Relaxed point defects in Er5Pd2Cu2 (I4/mmm)

Each is one defect in a periodic cell, named by the atoms that it adds and removes. Nearby atoms may have rearranged, and its site needn't be the most stable one. Unless it was free, the lattice is the bulk crystal's, which may come from another functional.

One interstitial H atom (Cu4Er10HPd4), relaxed in r2SCAN with the lattice free:
19
Lattice="3.4484 3.4484 0 3.4472 -3.4472 0 -5.1708 5.1708 -16.2783" pbc="T T T"
Er -1.723 5.18 -16.273
Er 1.72 5.176 -16.273
Pd -0.013 3.449 -14.563
Pd -3.438 3.458 -14.563
Er -1.728 1.729 -12.852
Er -1.722 5.178 -12.852
Cu 0.021 3.437 -11.149
Cu -0.023 6.919 -11.149
Er 1.724 1.764 -9.47
Er 1.721 5.144 -9.47
H 1.722 3.454 -8.134
Er 0.033 3.456 -6.798
Er 3.412 3.452 -6.798
Cu 5.187 1.708 -5.119
Cu 1.705 1.752 -5.119
Er -0.003 0.003 -3.416
Er 3.446 0.009 -3.416
Pd 1.726 -1.706 -1.705
Pd 1.718 1.719 -1.705
